Relaxed structures from a DFT study of Li on Zn's site in ZnO (P63mc)

They can include metastable forms and reference structures, such as a clean host or a free molecule. Learned potentials proposed many of the starting structures, and made any amorphous part.

A periodic cell (LiO150Zn149, charge -1), relaxed in r2SCAN:
300
Lattice="16.1778 0 0 -8.0889 14.0103 0 0 0 15.6339" pbc="T T T"
Zn 0.005 1.865 0
Zn 9.701 1.865 0
Zn 12.942 1.868 0.002
Zn -1.618 4.67 0.002
Zn 1.62 4.664 -0.001
Zn 8.086 4.664 0
Zn 11.323 4.67 0.002
Zn -3.236 7.478 0
Zn -0.004 7.477 -0.001
Zn 3.233 7.471 -0.001
Zn 6.472 7.471 -0.001
Zn 9.71 7.477 -0.001
Zn 4.853 10.276 -0.001
Zn 3.229 13.077 -0.001
Zn 6.477 13.077 -0.001
O -0.005 1.871 1.98
O 3.229 1.876 1.976
O 6.476 1.876 1.976
O 9.71 1.871 1.98
O 12.942 1.869 1.981
O -1.619 4.67 1.981
O 1.615 4.673 1.98
O 4.853 4.675 1.976
O 8.09 4.673 1.98
O 11.324 4.67 1.981
O -3.236 7.467 1.98
O 0.001 7.469 1.98
O 3.235 7.473 1.979
O 6.47 7.473 1.979
O 9.704 7.469 1.98
O -4.858 10.265 1.976
O -1.614 10.265 1.976
O 1.621 10.272 1.976
O 4.853 10.274 1.979
O 8.084 10.272 1.976
O -6.482 13.077 1.976
O -3.236 13.076 1.977
O 0.009 13.077 1.976
O 3.238 13.077 1.98
O 6.467 13.077 1.98
Zn 1.622 0.931 2.591
Zn 4.853 0.901 2.555
Zn 8.083 0.931 2.591
Zn 11.323 0.933 2.605
Zn 14.561 0.933 2.605
Zn 0.001 3.736 2.605
Zn 3.237 3.732 2.596
Zn 6.468 3.732 2.596
Zn 9.704 3.736 2.605
Zn 12.941 3.736 2.607
Zn -1.618 6.54 2.605
Zn 1.618 6.539 2.605
Zn 4.853 6.537 2.603
Zn 8.088 6.539 2.605
Zn 11.323 6.54 2.605
Zn -3.236 9.346 2.591
Zn -0.003 9.344 2.596
Zn 3.234 9.341 2.603
Zn 6.471 9.341 2.603
Zn 9.708 9.344 2.596
Zn 1.613 12.143 2.596
Zn 4.853 12.142 2.605
Zn 8.093 12.143 2.596
Zn -4.826 12.159 2.555
Zn -1.647 12.159 2.555
O 1.613 0.937 4.576
O 4.853 0.943 4.563
O 8.093 0.937 4.576
O 11.326 0.935 4.585
O 14.558 0.934 4.585
O -0.002 3.737 4.585
O 3.234 3.742 4.58
O 6.472 3.742 4.58
O 9.707 3.738 4.585
O 12.942 3.736 4.587
O -1.618 6.536 4.585
O 1.618 6.539 4.585
O 4.853 6.54 4.584
O 8.087 6.539 4.586
O 11.323 6.536 4.585
O -3.236 9.335 4.576
O 0.004 9.336 4.58
O 3.237 9.339 4.584
O 6.469 9.339 4.584
O 9.701 9.336 4.58
O -4.861 12.138 4.563
O -1.611 12.138 4.563
O 1.623 12.14 4.58
O 4.853 12.141 4.585
O 8.082 12.14 4.58
Zn 0.001 1.867 5.207
Zn 3.239 1.866 5.188
Zn 6.466 1.866 5.189
Zn 9.704 1.867 5.207
Zn 12.942 1.868 5.213
Zn -1.618 4.67 5.213
Zn 1.618 4.67 5.209
Zn 4.853 4.669 5.206
Zn 8.087 4.67 5.209
Zn 11.323 4.67 5.213
Zn -3.236 7.475 5.207
Zn -0.001 7.473 5.209
Zn 3.235 7.472 5.212
Zn 6.47 7.472 5.212
Zn 9.706 7.473 5.209
Zn -4.854 10.279 5.189
Zn -1.619 10.279 5.189
Zn 1.616 10.275 5.206
Zn 4.853 10.274 5.212
Zn 8.089 10.275 5.206
Zn -6.467 13.074 5.189
Zn -3.236 13.076 5.16
Zn -0.005 13.074 5.189
Zn 3.234 13.076 5.209
Zn 6.471 13.076 5.209
O -0.002 1.869 7.187
O 3.233 1.87 7.172
O 6.473 1.87 7.172
O 9.708 1.869 7.187
O 12.942 1.868 7.192
O -1.619 4.67 7.192
O 1.617 4.671 7.189
O 4.853 4.671 7.187
O 8.089 4.671 7.189
O 11.324 4.67 7.192
O -3.236 7.47 7.187
O 0 7.471 7.189
O 3.235 7.472 7.192
O 6.47 7.472 7.192
O 9.705 7.471 7.189
O -4.855 10.271 7.172
O -1.618 10.271 7.172
O 1.618 10.274 7.187
O 4.853 10.274 7.192
O 8.087 10.274 7.186
O -6.475 13.077 7.172
O -3.236 13.076 7.152
O 0.002 13.077 7.172
O 3.236 13.076 7.189
O 6.469 13.076 7.189
Zn 1.621 0.932 7.805
Zn 4.853 0.929 7.788
Zn 8.084 0.932 7.805
Zn 11.322 0.933 7.818
Zn 14.561 0.933 7.818
Zn 0.001 3.735 7.818
Zn 3.236 3.732 7.812
Zn 6.469 3.732 7.812
Zn 9.705 3.735 7.818
Zn 12.942 3.736 7.82
Zn -1.619 6.54 7.818
Zn 1.617 6.538 7.819
Zn 4.853 6.536 7.819
Zn 8.089 6.538 7.819
Zn 11.324 6.54 7.818
Zn -3.236 9.345 7.805
Zn -0.004 9.343 7.812
Zn 3.233 9.341 7.819
Zn 6.472 9.341 7.819
Zn 9.709 9.343 7.812
Zn -4.85 12.145 7.788
Zn -1.622 12.145 7.788
Zn 1.613 12.144 7.812
Zn 4.853 12.143 7.819
Zn 8.093 12.144 7.812
O 1.619 0.933 9.782
O 4.853 0.934 9.764
O 8.087 0.933 9.782
O 11.323 0.934 9.796
O 14.56 0.934 9.796
O 0 3.736 9.796
O 3.235 3.734 9.789
O 6.47 3.734 9.789
O 9.705 3.736 9.796
O 12.942 3.736 9.798
O -1.619 6.539 9.796
O 1.616 6.538 9.797
O 4.853 6.537 9.798
O 8.089 6.538 9.797
O 11.324 6.539 9.796
O -3.236 9.342 9.782
O -0.002 9.342 9.789
O 3.234 9.341 9.798
O 6.471 9.341 9.798
O 9.707 9.342 9.789
O -4.854 12.142 9.764
O -1.618 12.142 9.764
O 1.615 12.143 9.789
O 4.853 12.143 9.797
O 8.09 12.143 9.789
Zn 0.006 1.864 10.422
Zn 3.242 1.86 10.419
Zn 6.463 1.86 10.419
Zn 9.699 1.864 10.422
Zn 12.942 1.866 10.425
Zn -1.617 4.671 10.425
Zn 1.621 4.667 10.425
Zn 4.853 4.665 10.425
Zn 8.084 4.667 10.425
Zn 11.322 4.671 10.425
Zn -3.236 7.48 10.422
Zn -0.002 7.477 10.425
Zn 3.234 7.472 10.427
Zn 6.471 7.472 10.427
Zn 9.707 7.477 10.425
Zn -4.851 10.285 10.419
Zn -1.622 10.285 10.419
Zn 1.612 10.277 10.425
Zn 4.853 10.275 10.427
Zn 8.093 10.277 10.425
Zn -6.461 13.074 10.419
Zn -3.236 13.076 10.405
Zn -0.011 13.074 10.419
Zn 3.23 13.075 10.425
Zn 6.475 13.075 10.425
O 0.002 1.867 12.399
O 3.239 1.863 12.388
O 6.466 1.863 12.388
O 9.704 1.867 12.399
O 12.941 1.867 12.403
O -1.617 4.671 12.403
O 1.62 4.669 12.402
O 4.853 4.667 12.401
O 8.085 4.669 12.402
O 11.323 4.671 12.403
O -3.236 7.475 12.399
O 0 7.476 12.402
O 3.235 7.472 12.404
O 6.47 7.472 12.404
O 9.705 7.476 12.402
O -4.851 10.28 12.388
O -1.621 10.28 12.388
O 1.615 10.276 12.401
O 4.853 10.274 12.404
O 8.09 10.276 12.401
O -6.465 13.076 12.388
O -3.236 13.076 12.362
O -0.007 13.076 12.388
O 3.232 13.074 12.402
O 6.473 13.074 12.402
Zn 1.628 0.928 13.029
Zn 8.078 0.928 13.029
Zn 11.32 0.933 13.03
Zn 14.563 0.933 13.03
Zn 0.003 3.733 13.03
Zn 3.238 3.72 13.034
Zn 6.467 3.72 13.034
Zn 9.703 3.733 13.03
Zn 12.941 3.736 13.03
Zn -1.619 6.542 13.03
Zn 1.615 6.537 13.032
Zn 4.853 6.533 13.032
Zn 8.09 6.537 13.031
Zn 11.325 6.542 13.03
Zn 3.23 9.343 13.032
Zn 6.475 9.343 13.032
Zn -3.236 9.352 13.029
Zn -0.013 9.351 13.034
Zn 9.718 9.351 13.034
Zn 1.602 12.148 13.034
Zn 4.853 12.144 13.031
Zn 8.104 12.148 13.034
Zn 4.853 0.908 13.07
Zn -4.832 12.155 13.07
Zn -1.641 12.155 13.07
O 1.609 0.939 15.003
O 4.853 0.938 15.002
O 8.096 0.939 15.003
O 11.326 0.937 15.007
O 14.557 0.937 15.007
O -0.004 3.737 15.007
O 3.229 3.733 15.008
O 6.476 3.733 15.008
O 9.709 3.737 15.007
O 12.942 3.736 15.008
O -1.619 6.535 15.007
O 1.615 6.537 15.009
O 4.853 6.536 15.009
O 8.09 6.537 15.009
O 11.325 6.535 15.007
O -3.236 9.331 15.003
O -0.006 9.337 15.008
O 3.233 9.342 15.009
O 6.473 9.342 15.009
O 9.711 9.337 15.008
O -4.857 12.14 15.001
O -1.615 12.14 15.002
O 1.618 12.148 15.008
O 4.853 12.145 15.009
O 8.088 12.149 15.008
Zn 3.264 1.833 15.622
Zn 6.441 1.833 15.622
Zn 4.853 4.656 15.628
Zn -4.838 10.317 15.622
Zn -1.634 10.317 15.622
Zn 1.605 10.281 15.628
Zn 8.1 10.281 15.628
Zn -6.427 13.069 15.622
Li -3.236 13.076 15.631
Zn -0.046 13.068 15.622
